Relaxed structures from a DFT study of interstitial O near the interface of amorphous SiO2 on amorphous InGaZnO4

They can include metastable forms and reference structures, such as a clean host or a free molecule. Learned potentials proposed many of the starting structures, and made any amorphous part.

A periodic cell (Ga20In20O151Si35Zn20), relaxed in r2SCAN:
246
Lattice="11 0 0 0 11 0 0 0 26.3236" pbc="T T T"
O 4.423 7.383 0.025
O 6.95 4.567 0.076
Si 9.336 10.134 0.117
O 7.646 10.016 0.213
O 4.733 10.342 0.163
O 6.728 1.923 0.403
O 9.785 0.598 0.478
O 4.678 3.828 0.537
Zn 0.552 5.806 0.6
O 1.616 7.51 0.59
Ga 6.284 0.194 0.749
Zn 8.839 2.181 0.665
O 2.234 2.526 0.728
O 2.07 10.444 0.828
In 5.505 5.835 1.004
O 9.662 6.015 1.093
O 6.839 7.438 1.133
O 10.059 9.074 1.144
Ga 0.963 8.802 1.906
Zn 3.051 3.918 1.979
In 8.784 7.595 1.98
In 1.914 1.052 2.209
O 9.063 3.27 2.231
O 1.119 4.761 2.222
O 6.09 10.83 2.519
O 4.345 5.441 2.703
Zn 4.625 9.435 2.68
Ga 10.716 3.667 2.884
O 2.733 8.514 2.856
O 10.967 7.552 3.113
O 6.03 2.882 3.169
O 0.751 10.303 3.165
O 0.479 2.069 3.347
O 3.529 10.983 3.323
O 3.178 2.583 3.449
Zn 7.885 2.523 3.526
O 8.206 8.588 3.716
Ga 5.586 4.539 3.817
Zn 3.692 7.042 3.752
O 7.044 5.664 3.936
Zn 0.821 5.967 3.908
Zn 7.424 10.317 3.887
In 5.064 1.242 4.015
O 5.171 8.266 4.232
Ga 2.272 9.9 4.172
O 8.583 0.85 4.26
O 10.387 4.587 4.516
In 10.671 0.652 4.675
In 9.991 8.236 4.85
O 2.445 6.183 4.934
Zn 6.857 7.44 4.882
Ga 2.592 2.254 5.175
O 6.178 10.92 5.296
O 1.791 0.601 5.401
In 8.421 4.973 5.408
O 4.794 4.622 5.471
O 7.313 3.175 5.581
O 2.683 9.043 5.713
O 10.631 9.892 5.816
O 4.294 1.934 5.927
O 8.623 6.992 5.889
Zn 5.046 9.339 5.961
O 0.222 7.027 6.119
O 10.138 1.907 6.314
O 1.896 3.599 6.272
Zn 10.904 3.699 6.333
Ga 3.176 5.019 6.282
In 7.948 1.26 6.376
Ga 1.923 7.562 6.519
Ga 5.646 3.52 6.748
O 6.224 7.948 6.923
O 9.476 4.791 7.304
In 2.013 10.518 7.257
O 3.042 6.418 7.446
Ga 10.02 6.651 7.518
O 8.178 10.511 7.477
O 6.164 1.844 7.624
O 4.264 10.159 7.57
Ga 4.539 0.976 7.667
O 6.621 4.921 7.661
Zn 10.051 9.867 7.689
O 4.032 3.939 7.915
Ga 7.529 8.831 7.874
O 2.78 1.29 8.207
O 1.593 8.643 8.18
Zn 10.399 1.697 8.337
Zn 5.659 6.609 8.347
O 9.232 8.148 8.304
O 0.353 0.037 8.472
O 8.519 2.22 8.455
Ga 2.433 3.063 8.46
Ga 7.978 4.024 8.605
O 0.594 3.279 8.738
O 0.367 6.181 8.791
Ga 6.855 1.447 9.42
In 2.292 6.973 9.4
O 4.364 7.624 9.484
O 6.841 9.06 9.585
O 5.063 0.703 9.685
Ga 10.781 4.686 9.651
In 4.768 9.604 9.731
O 6.652 3.283 9.929
Zn 4.877 4.128 9.853
O 8.947 4.907 9.928
Zn 0.949 9.648 9.971
O 3.169 3.045 10.254
O 6.24 6.046 10.425
O 3.453 5.571 10.579
O 2.852 10.113 10.721
O 10.305 10.299 10.793
O 7.696 0.667 10.869
In 3.154 1.121 10.938
In 8.372 9.56 10.887
O 1.389 8.006 11.088
Ga 7.9 5.825 11.211
O 0.543 4.958 11.312
Ga 4.755 6.723 11.32
O 9.765 2.521 11.375
Zn 2.374 4.26 11.531
O 8.933 7.29 11.628
Ga 10.555 0.883 11.74
In 7.738 2.66 11.809
O 1.26 1.576 11.907
O 4.736 8.484 12.039
O 5.703 2.475 12.339
In 0.135 6.883 12.316
Zn 10.594 3.801 12.592
O 7.58 4.638 12.585
In 2.674 8.926 12.726
O 7.551 9.435 12.804
O 3.59 1.076 13.025
O 4.539 5.695 13.071
O 9.899 0.049 13.318
O 2.161 6.85 13.383
Si 5.089 1.504 13.523
O 2.424 4.145 13.46
Zn 8.49 7.863 13.533
Ga 5.731 9.171 13.523
O 5.907 0.098 13.643
Zn 7.884 0.199 13.6
O 10.204 5.472 13.588
O 10.39 8.379 13.62
O 1.335 10.173 13.744
In 1.869 1.961 13.945
In 5.92 4.191 13.881
Si 3.084 5.604 13.891
O 8.195 2.079 13.977
O 10.838 2.643 14.124
Si 10.787 9.881 14.073
O 6.602 7.715 14.374
O 4.046 9.173 14.512
O 5.075 2.499 14.769
Si 9.441 2.512 14.951
Si 9.736 5.432 15.133
O 8.623 6.621 15.35
O 9.084 4.002 15.5
O 6.336 5.256 15.527
O 3.393 5.641 15.479
Si 6.971 6.693 15.592
O 10.237 9.988 15.609
O 2.1 1.966 15.919
O 0.021 5.718 16.059
Si 4.011 9.65 16.081
O 9.661 1.498 16.191
O 5.299 10.602 16.268
O 2.683 10.453 16.502
O 7.801 10.749 16.492
Si 9.411 10.95 16.604
O 4.304 3.702 17.049
Si 3.544 5.104 17.006
O 6.641 7.372 17.017
Si 2.409 0.953 17.102
O 4.21 8.432 17.116
Si 6.42 0.172 17.26
O 6.224 1.769 17.433
O 2.037 4.976 17.612
Si 0.492 5.44 17.569
Si 5.261 7.454 17.865
O 3.692 1.387 18.019
Si 4.862 2.506 17.951
O 4.449 6.068 17.954
O 1.152 0.879 18.11
O 9.874 10.601 18.104
O 10.476 4.334 18.216
O 0.337 6.836 18.38
O 6.336 10.505 18.738
Si 10.849 0.561 18.971
O 9.917 1.873 19.239
O 5.755 8.006 19.318
O 5.238 3.104 19.418
Si 10.334 3.395 19.518
O 2.44 7.741 19.728
Si 0.927 7.154 19.84
O 0.962 3.247 19.896
Si 5.74 9.543 19.885
O 4.158 9.765 20.188
O 0.284 10.884 20.357
O 3.201 4.356 20.546
O 0.031 8.273 20.59
Si 4.74 3.919 20.7
O 9.365 4.007 20.659
O 0.914 5.764 20.67
Si 3.231 8.617 20.847
O 5.498 5.338 20.944
Si 1.788 4.547 21.276
Si 0.558 9.63 21.321
O 6.508 9.788 21.281
O 1.038 3.077 21.379
O 2.116 9.412 21.704
O 4.064 7.56 21.759
O 4.96 3.019 22.03
Si 5.117 6.389 22.119
Si 8.897 3.948 22.213
O 7.577 3.037 22.416
O 6.518 7.073 22.492
O 10.812 9.896 22.708
O 1.996 4.971 22.815
O 8.578 5.435 22.806
O 8.963 8.058 22.85
Si 6.688 10.382 22.794
O 6.069 0.873 22.92
Si 6.152 2.474 22.976
O 8.29 10.596 23.002
O 10.152 3.434 23.078
Si 7.94 6.87 23.187
O 4.515 5.554 23.408
Si 9.421 9.523 23.39
O 6.08 9.428 23.932
Si 3.067 5.063 23.991
O 5.9 2.991 24.498
Si 10.592 3.468 24.632
O 3.066 3.616 24.734
O 7.7 6.87 24.808
O 0.768 2.385 24.86
O 2.561 6.258 24.967
O 9.662 9.516 24.979
O 2.99 0.893 25.133
O 2.888 9.064 25.134
O 10.941 4.968 25.199
Si 2.29 2.357 25.432
O 9.174 3.205 25.408
In 6.33 8.434 25.665
In 8.772 5.296 25.75
Si 2.865 7.586 25.838
Si 3.161 10.472 25.94
Si 5.995 3.265 26.091

A periodic cell (Ga20In20O151Si35Zn20, charge +2), relaxed in r2SCAN:
246
Lattice="11 0 0 0 11 0 0 0 26.3236" pbc="T T T"
O 6.893 4.554 0.028
Si 9.327 10.112 0.115
O 4.741 10.299 0.121
O 7.634 9.992 0.184
O 6.718 1.909 0.413
O 9.767 0.58 0.482
O 1.569 7.481 0.541
Zn 8.833 2.174 0.617
O 4.64 3.784 0.572
Zn 0.476 5.793 0.596
Ga 6.286 0.173 0.741
O 2.168 2.51 0.735
O 2.08 10.421 0.829
In 5.439 5.819 0.962
O 9.576 6.027 1.028
O 6.689 7.484 1.175
O 10.021 9.059 1.171
In 8.677 7.591 1.926
Ga 0.938 8.759 1.891
Zn 3.026 3.891 1.974
In 1.902 1.02 2.207
O 9.068 3.243 2.203
O 1.089 4.744 2.208
O 6.079 10.811 2.511
O 4.328 5.426 2.7
Zn 4.63 9.402 2.681
O 2.729 8.477 2.84
Ga 10.711 3.632 2.88
O 10.973 7.508 3.093
O 6.032 2.869 3.179
O 0.745 10.269 3.162
O 3.524 10.951 3.332
O 0.484 2.047 3.37
O 3.173 2.557 3.448
Zn 7.883 2.506 3.495
Zn 3.688 7.014 3.746
O 8.185 8.567 3.704
Ga 5.579 4.534 3.802
O 7.041 5.654 3.938
Zn 0.829 5.935 3.882
Zn 7.426 10.306 3.868
In 5.05 1.23 4.002
Ga 2.268 9.853 4.154
O 8.577 0.843 4.261
O 5.158 8.252 4.255
O 10.383 4.553 4.519
In 10.667 0.621 4.67
In 9.988 8.198 4.806
O 2.433 6.165 4.943
Zn 6.851 7.426 4.881
Ga 2.578 2.232 5.17
O 6.192 10.915 5.291
O 1.773 0.583 5.417
In 8.422 4.96 5.395
O 4.79 4.604 5.464
O 7.315 3.165 5.598
O 2.673 9.027 5.716
O 10.591 9.863 5.792
O 4.283 1.907 5.928
O 8.621 6.98 5.892
Zn 5.046 9.329 5.958
O 0.209 7.028 6.125
O 10.124 1.878 6.335
O 1.893 3.572 6.292
Zn 10.897 3.683 6.326
Ga 3.179 4.998 6.286
In 7.919 1.237 6.363
Ga 1.922 7.53 6.492
Ga 5.656 3.517 6.739
O 6.229 7.948 6.925
O 9.467 4.779 7.31
In 2.037 10.503 7.252
O 3.043 6.411 7.445
Ga 10.01 6.647 7.517
O 8.178 10.524 7.513
O 6.166 1.842 7.636
O 4.282 10.155 7.567
Ga 4.543 0.976 7.659
O 6.608 4.917 7.677
Zn 10.049 9.847 7.651
O 4.03 3.924 7.906
Ga 7.527 8.834 7.874
O 2.786 1.265 8.245
O 1.59 8.65 8.196
Zn 10.386 1.686 8.332
Zn 5.653 6.609 8.336
O 9.229 8.148 8.322
Ga 2.425 3.05 8.443
O 0.341 0.024 8.471
O 8.524 2.22 8.488
Ga 7.987 4.034 8.596
O 0.586 3.259 8.753
O 0.365 6.175 8.79
Ga 6.863 1.443 9.433
In 2.293 6.962 9.39
O 4.364 7.625 9.483
O 6.85 9.063 9.591
O 5.087 0.692 9.708
Ga 10.784 4.68 9.654
In 4.777 9.601 9.737
Zn 4.876 4.132 9.825
O 6.655 3.281 9.938
O 8.948 4.905 9.942
Zn 0.953 9.629 9.941
O 3.173 3.052 10.243
O 6.251 6.061 10.424
O 3.46 5.577 10.577
O 2.848 10.115 10.716
O 10.336 10.314 10.783
O 7.73 0.679 10.912
In 3.161 1.125 10.913
In 8.419 9.506 10.852
O 1.381 8.021 11.08
Ga 7.912 5.864 11.197
O 0.545 4.975 11.319
Ga 4.762 6.734 11.311
O 9.803 2.539 11.373
Zn 2.38 4.264 11.518
O 8.949 7.325 11.633
Ga 10.588 0.899 11.74
In 7.779 2.733 11.782
O 1.284 1.593 11.913
O 4.75 8.498 12.037
In 0.159 6.896 12.342
O 5.748 2.51 12.354
Zn 10.626 3.824 12.607
O 7.613 4.687 12.592
In 2.69 8.951 12.714
O 7.561 9.446 12.771
O 3.621 1.099 13.007
O 4.554 5.715 13.068
O 9.905 0.046 13.298
O 2.431 4.165 13.449
O 2.178 6.871 13.379
Zn 7.903 0.229 13.466
Si 5.115 1.519 13.508
Ga 5.736 9.186 13.524
O 5.94 0.117 13.635
O 10.237 5.491 13.623
Zn 8.507 7.894 13.554
O 10.397 8.397 13.645
O 1.346 10.197 13.726
In 1.895 1.989 13.941
O 8.204 2.078 13.937
In 5.955 4.246 13.875
Si 3.098 5.618 13.885
O 10.842 2.651 14.123
Si 10.807 9.902 14.086
O 6.651 7.759 14.383
O 4.058 9.216 14.502
O 5.104 2.538 14.743
Si 9.433 2.521 14.931
Si 9.733 5.424 15.157
O 8.649 6.637 15.384
O 9.033 4.004 15.468
O 6.337 5.308 15.529
O 3.406 5.644 15.474
Si 6.995 6.735 15.618
O 10.3 10.043 15.628
O 2.168 2.024 15.907
O 0.004 5.597 16.127
Si 4.028 9.687 16.077
O 9.648 1.54 16.191
O 5.344 10.604 16.261
O 2.709 10.509 16.502
O 7.856 10.714 16.526
Si 9.45 10.991 16.62
O 4.401 3.734 17.043
Si 3.6 5.114 16.997
O 6.646 7.418 17.033
Si 2.474 1.017 17.099
O 4.202 8.453 17.094
Si 6.469 0.169 17.254
O 6.307 1.778 17.374
O 2.101 4.949 17.628
Si 0.577 5.466 17.611
Si 4.962 2.519 17.921
Si 5.254 7.5 17.87
O 3.779 1.417 17.992
O 4.461 6.102 17.956
O 1.24 1.031 18.147
O 9.947 10.731 18.125
O 0.472 6.945 18.267
O 10.648 4.442 18.501
O 6.359 10.547 18.747
Si 10.954 0.638 19.003
O 5.718 8.065 19.324
O 10.084 1.974 19.376
O 5.357 3.076 19.401
O 2.52 7.995 19.626
Si 10.252 3.505 19.721
Si 1.05 7.33 19.712
Si 5.792 9.591 19.914
O 4.246 9.886 20.329
O 0.384 10.871 20.331
O 3.154 4.063 20.415
O 1.175 5.921 20.517
O 0.074 8.299 20.546
O 0.7 3.477 20.726
Si 4.747 3.833 20.665
O 9.14 4.093 20.716
O 5.339 5.323 20.89
Si 3.275 8.724 20.878
Si 1.877 4.65 21.137
Si 0.577 9.639 21.332
O 6.635 9.778 21.272
O 1.012 2.295 21.391
O 4.022 7.556 21.732
O 2.124 9.426 21.765
O 4.946 2.984 22.02
Si 5.055 6.37 22.093
Si 8.807 3.957 22.314
O 6.491 6.985 22.441
O 7.528 3.014 22.526
O 1.965 4.79 22.709
O 10.762 9.888 22.674
Si 6.69 10.353 22.804
O 6.025 0.825 22.917
O 8.911 8.046 22.878
Si 6.089 2.421 23.015
O 10.165 3.435 23.017
O 8.532 5.41 23.01
O 8.27 10.599 23.112
Si 7.864 6.888 23.245
O 4.431 5.524 23.361
Si 9.405 9.506 23.419
Si 2.983 5.047 23.943
O 6.035 9.351 23.869
O 5.778 2.92 24.526
Si 10.573 3.435 24.6
O 0.734 2.341 24.836
O 2.981 3.655 24.773
O 2.419 6.316 24.78
O 7.593 6.915 24.854
O 9.713 9.482 24.996
O 2.987 0.901 25.147
O 2.849 9.071 25.101
O 10.914 4.926 25.188
O 9.128 3.172 25.331
Si 2.246 2.346 25.44
In 8.718 5.273 25.675
Si 2.783 7.569 25.748
In 6.206 8.457 25.67
Si 3.15 10.46 25.924
Si 5.947 3.231 26.105
O 4.335 7.296 26.238

A periodic cell (Ga20In20O151Si35Zn20, charge +2), relaxed in r2SCAN:
246
Lattice="11 0 0 0 11 0 0 0 26.3236" pbc="T T T"
O 6.893 4.554 0.029
Si 9.328 10.113 0.114
O 4.74 10.299 0.124
O 7.634 9.993 0.182
O 6.717 1.909 0.412
O 9.767 0.581 0.481
O 1.569 7.481 0.541
Zn 8.832 2.174 0.617
O 4.64 3.785 0.572
Zn 0.477 5.793 0.595
Ga 6.286 0.173 0.74
O 2.168 2.51 0.734
O 2.078 10.421 0.829
In 5.44 5.82 0.963
O 9.577 6.027 1.028
O 6.691 7.484 1.174
O 10.021 9.06 1.169
In 8.68 7.591 1.926
Ga 0.938 8.761 1.89
Zn 3.026 3.891 1.973
In 1.901 1.02 2.206
O 9.068 3.244 2.202
O 1.089 4.745 2.207
O 6.08 10.812 2.511
O 4.328 5.426 2.7
Zn 4.63 9.403 2.679
O 2.729 8.478 2.839
Ga 10.711 3.633 2.879
O 10.973 7.51 3.092
O 6.032 2.87 3.178
O 0.745 10.27 3.161
O 3.524 10.951 3.331
O 0.484 2.048 3.37
O 3.174 2.558 3.448
Zn 7.884 2.506 3.494
Zn 3.688 7.015 3.745
O 8.186 8.568 3.703
Ga 5.58 4.534 3.802
O 7.041 5.655 3.937
Zn 0.829 5.936 3.88
Zn 7.426 10.307 3.868
In 5.051 1.231 4.001
Ga 2.268 9.853 4.153
O 8.578 0.844 4.26
O 5.158 8.253 4.253
O 10.383 4.554 4.518
In 10.667 0.622 4.67
In 9.988 8.199 4.806
O 2.433 6.166 4.943
Zn 6.851 7.427 4.88
Ga 2.579 2.233 5.169
O 6.191 10.916 5.291
O 1.774 0.584 5.416
In 8.422 4.961 5.394
O 4.791 4.605 5.463
O 7.315 3.166 5.598
O 2.674 9.028 5.716
O 10.592 9.863 5.792
O 4.283 1.908 5.927
O 8.621 6.981 5.892
Zn 5.045 9.329 5.957
O 0.209 7.029 6.125
O 10.125 1.88 6.334
O 1.894 3.573 6.291
Zn 10.897 3.684 6.325
Ga 3.179 4.999 6.285
In 7.919 1.238 6.363
Ga 1.923 7.531 6.491
Ga 5.657 3.518 6.739
O 6.229 7.949 6.923
O 9.468 4.78 7.309
In 2.037 10.504 7.251
O 3.043 6.411 7.444
Ga 10.01 6.647 7.517
O 8.178 10.524 7.511
O 6.167 1.843 7.636
O 4.282 10.156 7.566
Ga 4.544 0.977 7.658
O 6.609 4.917 7.676
Zn 10.049 9.848 7.651
O 4.031 3.925 7.906
Ga 7.528 8.834 7.872
O 2.787 1.266 8.245
O 1.591 8.651 8.195
Zn 10.387 1.688 8.331
Zn 5.653 6.609 8.335
O 9.229 8.149 8.322
Ga 2.425 3.051 8.443
O 0.342 0.025 8.47
O 8.525 2.22 8.487
Ga 7.988 4.034 8.595
O 0.587 3.259 8.753
O 0.365 6.175 8.79
Ga 6.864 1.443 9.434
In 2.293 6.963 9.39
O 4.364 7.626 9.482
O 6.85 9.063 9.589
O 5.088 0.692 9.707
Ga 10.784 4.681 9.654
In 4.777 9.601 9.735
Zn 4.877 4.133 9.824
O 6.656 3.281 9.937
O 8.948 4.905 9.941
Zn 0.954 9.63 9.94
O 3.174 3.053 10.242
O 6.25 6.061 10.422
O 3.46 5.578 10.577
O 2.849 10.116 10.716
In 8.42 9.504 10.849
O 10.336 10.314 10.78
O 7.731 0.68 10.914
In 3.161 1.125 10.911
O 1.381 8.021 11.08
Ga 7.911 5.865 11.195
O 0.545 4.975 11.319
Ga 4.762 6.734 11.31
O 9.804 2.54 11.371
Zn 2.381 4.264 11.517
O 8.949 7.326 11.632
Ga 10.588 0.899 11.737
In 7.779 2.736 11.781
O 1.284 1.593 11.911
O 4.75 8.498 12.037
In 0.159 6.896 12.341
O 5.749 2.512 12.353
Zn 10.628 3.824 12.607
O 7.612 4.689 12.592
In 2.69 8.952 12.714
O 7.56 9.445 12.768
O 3.622 1.1 13.005
O 4.553 5.715 13.067
O 9.905 0.047 13.295
O 2.43 4.165 13.448
O 2.177 6.872 13.379
Zn 7.902 0.231 13.457
Si 5.116 1.519 13.506
Ga 5.736 9.187 13.524
O 5.94 0.117 13.634
O 10.236 5.491 13.622
Zn 8.507 7.895 13.553
O 10.397 8.398 13.643
O 1.346 10.198 13.726
In 1.894 1.988 13.938
O 8.204 2.078 13.934
In 5.955 4.247 13.874
Si 3.098 5.618 13.885
O 10.842 2.65 14.123
Si 10.806 9.902 14.084
O 6.652 7.761 14.384
O 4.058 9.216 14.502
O 5.105 2.538 14.742
Si 9.432 2.52 14.93
Si 9.732 5.423 15.156
O 8.649 6.637 15.385
O 9.031 4.003 15.466
O 6.336 5.309 15.528
O 3.406 5.643 15.474
Si 6.995 6.736 15.618
O 10.297 10.043 15.626
O 2.172 2.024 15.904
O 0.004 5.594 16.125
Si 4.027 9.686 16.077
O 9.645 1.54 16.19
O 5.343 10.604 16.261
O 2.708 10.508 16.503
O 7.855 10.712 16.53
Si 9.449 10.99 16.62
O 4.401 3.733 17.042
Si 3.6 5.113 16.997
O 6.646 7.418 17.034
Si 2.474 1.018 17.097
O 4.202 8.452 17.093
Si 6.468 0.168 17.256
O 6.306 1.777 17.375
O 2.1 4.948 17.628
Si 0.577 5.464 17.611
Si 4.961 2.519 17.921
Si 5.253 7.5 17.87
O 3.778 1.417 17.992
O 4.461 6.101 17.956
O 1.238 1.035 18.142
O 9.95 10.73 18.124
O 0.469 6.943 18.267
O 10.649 4.439 18.499
O 6.354 10.548 18.749
Si 10.956 0.638 19
O 5.716 8.064 19.324
O 10.084 1.972 19.377
O 5.355 3.076 19.401
O 2.517 7.991 19.627
Si 10.252 3.503 19.72
Si 1.046 7.327 19.712
Si 5.788 9.591 19.915
O 4.241 9.883 20.33
O 0.391 10.87 20.327
O 3.153 4.066 20.416
O 1.168 5.918 20.517
O 0.071 8.299 20.544
O 0.699 3.475 20.727
Si 4.746 3.833 20.666
O 9.14 4.092 20.715
O 5.341 5.323 20.891
Si 3.272 8.721 20.879
Si 1.875 4.65 21.138
Si 0.575 9.639 21.33
O 6.631 9.778 21.273
O 1.013 2.292 21.389
O 4.019 7.553 21.732
O 2.12 9.421 21.767
O 4.944 2.984 22.02
Si 5.055 6.369 22.093
Si 8.806 3.956 22.312
O 6.49 6.986 22.443
O 7.527 3.014 22.525
O 1.963 4.792 22.71
O 10.757 9.892 22.669
Si 6.686 10.353 22.805
O 6.022 0.826 22.918
O 8.91 8.046 22.877
Si 6.088 2.422 23.015
O 10.164 3.435 23.016
O 8.531 5.411 23.006
O 8.265 10.599 23.113
Si 7.864 6.888 23.244
O 4.431 5.523 23.361
Si 9.403 9.507 23.418
Si 2.982 5.046 23.944
O 6.031 9.352 23.871
O 5.778 2.922 24.526
Si 10.572 3.435 24.599
O 0.734 2.341 24.835
O 2.981 3.654 24.772
O 2.421 6.315 24.782
O 7.594 6.914 24.853
O 9.714 9.485 24.994
O 2.986 0.9 25.147
O 2.849 9.07 25.101
O 10.913 4.926 25.187
O 9.128 3.173 25.33
Si 2.245 2.346 25.439
In 8.718 5.273 25.676
Si 2.784 7.568 25.749
In 6.208 8.457 25.67
Si 3.149 10.459 25.924
Si 5.946 3.231 26.105
O 4.337 7.296 26.239

A periodic cell (Ga20In20O151Si35Zn20, charge +2), relaxed in r2SCAN:
246
Lattice="11 0 0 0 11 0 0 0 26.3236" pbc="T T T"
O 4.799 10.236 0.041
O 6.936 4.493 0.058
Si 9.331 10.025 0.148
O 7.641 9.922 0.199
O 9.796 0.498 0.455
O 6.767 1.848 0.469
O 1.565 7.446 0.515
Zn 8.886 2.104 0.612
O 4.677 3.711 0.565
Zn 0.467 5.757 0.614
Ga 6.308 0.112 0.747
O 2.217 2.473 0.749
O 2.149 10.39 0.828
In 5.42 5.763 0.897
O 9.551 6.015 0.986
O 6.601 7.47 1.181
O 10.004 9.005 1.244
In 8.589 7.537 1.89
Ga 0.943 8.685 1.901
Zn 3.042 3.849 1.979
In 1.931 0.971 2.204
O 9.094 3.192 2.193
O 1.097 4.703 2.217
O 6.07 10.753 2.515
O 4.335 5.381 2.674
Zn 4.652 9.339 2.708
O 2.761 8.424 2.837
Ga 10.731 3.582 2.88
O 0.024 7.443 3.101
O 6.035 2.829 3.186
O 0.767 10.214 3.152
O 0.496 1.991 3.355
O 3.539 10.902 3.354
O 3.179 2.517 3.461
Zn 7.885 2.462 3.461
Zn 3.707 6.955 3.741
O 8.174 8.525 3.686
Ga 5.588 4.504 3.785
O 7.048 5.625 3.924
Zn 0.848 5.874 3.9
Zn 7.433 10.27 3.87
In 5.05 1.195 4.015
Ga 2.28 9.796 4.147
O 8.578 0.814 4.251
O 5.166 8.198 4.297
O 10.398 4.495 4.524
In 10.67 0.588 4.665
In 9.991 8.157 4.763
Zn 6.863 7.393 4.902
O 2.448 6.133 4.955
Ga 2.575 2.202 5.18
O 6.204 10.884 5.297
O 1.76 0.559 5.429
O 4.794 4.575 5.449
In 8.437 4.92 5.37
O 7.315 3.143 5.602
O 2.679 9.003 5.724
O 10.56 9.825 5.763
O 4.275 1.873 5.936
O 8.621 6.943 5.858
Zn 5.05 9.308 5.983
O 0.206 7.002 6.108
O 10.115 1.843 6.339
O 1.895 3.548 6.309
Ga 3.196 4.978 6.301
In 7.915 1.216 6.359
Zn 10.892 3.649 6.35
Ga 1.919 7.502 6.483
Ga 5.67 3.511 6.735
O 6.25 7.951 6.956
O 9.46 4.766 7.3
In 2.044 10.486 7.258
O 3.047 6.402 7.451
Ga 10.007 6.628 7.501
O 8.189 10.53 7.54
O 6.162 1.835 7.634
Zn 10.054 9.814 7.625
O 4.279 10.154 7.58
Ga 4.531 0.977 7.675
O 6.597 4.921 7.673
O 4.027 3.91 7.895
Ga 7.532 8.847 7.921
O 1.56 8.643 8.184
O 2.768 1.26 8.261
Zn 10.36 1.664 8.344
O 9.23 8.126 8.298
Ga 2.399 3.051 8.42
Zn 5.652 6.618 8.354
O 0.325 0.005 8.468
O 8.515 2.24 8.498
Ga 7.979 4.052 8.596
O 0.557 3.25 8.752
O 0.371 6.157 8.767
Ga 6.848 1.474 9.429
In 2.276 6.979 9.386
O 4.346 7.654 9.483
O 6.854 9.096 9.633
O 5.067 0.717 9.713
Ga 10.768 4.685 9.653
Zn 4.85 4.144 9.817
In 4.772 9.623 9.77
O 6.635 3.307 9.938
O 8.933 4.95 9.927
Zn 0.907 9.653 9.941
O 3.137 3.083 10.226
O 6.24 6.101 10.411
O 3.45 5.6 10.569
O 2.814 10.139 10.709
O 10.314 10.371 10.817
O 7.7 0.728 10.913
In 3.111 1.152 10.887
In 8.382 9.6 10.928
O 1.344 8.054 11.063
Ga 7.901 5.91 11.187
O 0.51 5.023 11.321
Ga 4.749 6.771 11.303
O 9.78 2.593 11.39
Zn 2.343 4.299 11.498
O 8.917 7.377 11.654
Ga 10.562 0.954 11.78
In 7.755 2.757 11.794
O 1.259 1.647 11.91
O 4.741 8.555 12.018
In 0.125 6.959 12.347
O 5.725 2.568 12.364
Zn 10.573 3.909 12.619
O 7.61 4.727 12.58
In 2.665 9 12.701
O 7.549 9.524 12.856
O 3.588 1.133 12.978
O 4.543 5.763 13.045
O 9.872 0.113 13.345
O 2.416 4.216 13.428
O 2.168 6.921 13.36
Si 5.067 1.569 13.499
Ga 5.704 9.242 13.529
Zn 8.468 7.933 13.576
O 5.907 0.184 13.664
Zn 7.876 0.295 13.656
O 10.249 5.57 13.666
O 10.365 8.458 13.655
O 1.32 10.246 13.709
In 1.886 2.066 13.926
In 5.936 4.29 13.855
Si 3.088 5.667 13.866
O 8.181 2.195 13.978
O 10.831 2.727 14.108
Si 10.789 9.956 14.101
O 6.559 7.762 14.349
O 4.012 9.273 14.482
O 5.004 2.608 14.718
Si 9.436 2.633 14.945
Si 9.74 5.559 15.206
O 3.419 5.676 15.447
O 8.584 6.725 15.357
O 9.114 4.11 15.54
O 6.34 5.309 15.525
Si 6.927 6.768 15.599
O 10.319 10.096 15.661
O 2.124 2.082 15.902
Si 3.967 9.725 16.064
O 9.655 1.607 16.161
O 10.952 5.916 16.194
O 5.314 10.591 16.261
O 7.831 10.78 16.393
O 2.663 10.574 16.479
Si 9.422 0.066 16.584
Si 3.543 5.136 16.979
O 6.547 7.456 17.001
Si 2.432 1.072 17.096
O 4.38 3.777 17.063
O 4.103 8.485 17.071
Si 6.46 0.197 17.201
O 6.266 1.798 17.292
O 2.017 4.925 17.512
Si 0.579 5.655 17.651
Si 4.948 2.542 17.907
Si 5.162 7.548 17.856
O 3.747 1.45 17.974
O 4.358 6.155 17.951
O 1.181 1.095 18.138
O 9.825 10.918 18.132
O 0.773 7.092 18.383
O 10.522 4.814 18.553
O 6.444 10.582 18.701
Si 10.776 0.985 18.877
O 9.944 2.336 19.106
O 5.675 8.138 19.286
O 5.416 3.038 19.38
O 2.746 8.217 19.717
Si 10.276 3.774 19.756
Si 1.495 7.203 19.814
Si 5.918 9.638 19.901
O 0.38 10.109 20.222
O 2 5.759 20.27
O 0.04 0.459 20.459
O 4.452 10.034 20.501
O 3.141 3.433 20.573
O 0.606 3.571 20.633
Si 4.731 3.663 20.687
O 9.106 4.224 20.796
O 5.019 5.259 20.826
O 0.526 7.778 21
Si 3.494 8.848 21.016
Si 1.927 4.359 21.052
O 6.87 9.744 21.199
Si 0.79 9.252 21.607
O 4.199 7.64 21.83
O 5.185 2.935 22.039
O 2.338 9.493 21.962
Si 5.035 6.283 22.075
O 6.574 6.692 22.32
Si 8.914 3.921 22.377
O 7.712 2.89 22.625
O 1.981 4.691 22.632
O 10.89 9.662 22.833
Si 6.846 10.271 22.757
O 6.168 0.728 22.938
O 8.914 7.927 22.902
O 10.287 3.395 23.036
Si 6.257 2.326 23.056
O 8.419 10.512 23.119
O 8.596 5.31 23.224
Si 7.844 6.783 23.274
O 4.421 5.493 23.376
Si 9.457 9.349 23.485
O 6.181 9.203 23.753
Si 2.94 5.015 23.884
O 5.872 2.815 24.557
Si 10.638 3.369 24.624
O 2.361 6.314 24.687
O 2.979 3.655 24.782
O 0.78 2.259 24.872
O 7.5 6.859 24.866
O 3.051 0.881 25.149
O 2.849 9.046 25.076
O 9.706 9.305 25.067
O 10.97 4.849 25.239
O 9.184 3.1 25.338
Si 2.297 2.321 25.451
In 8.737 5.204 25.625
In 6.163 8.426 25.63
Si 2.757 7.526 25.691
Si 3.186 10.426 25.901
Si 6.004 3.161 26.128
O 4.308 7.226 26.168
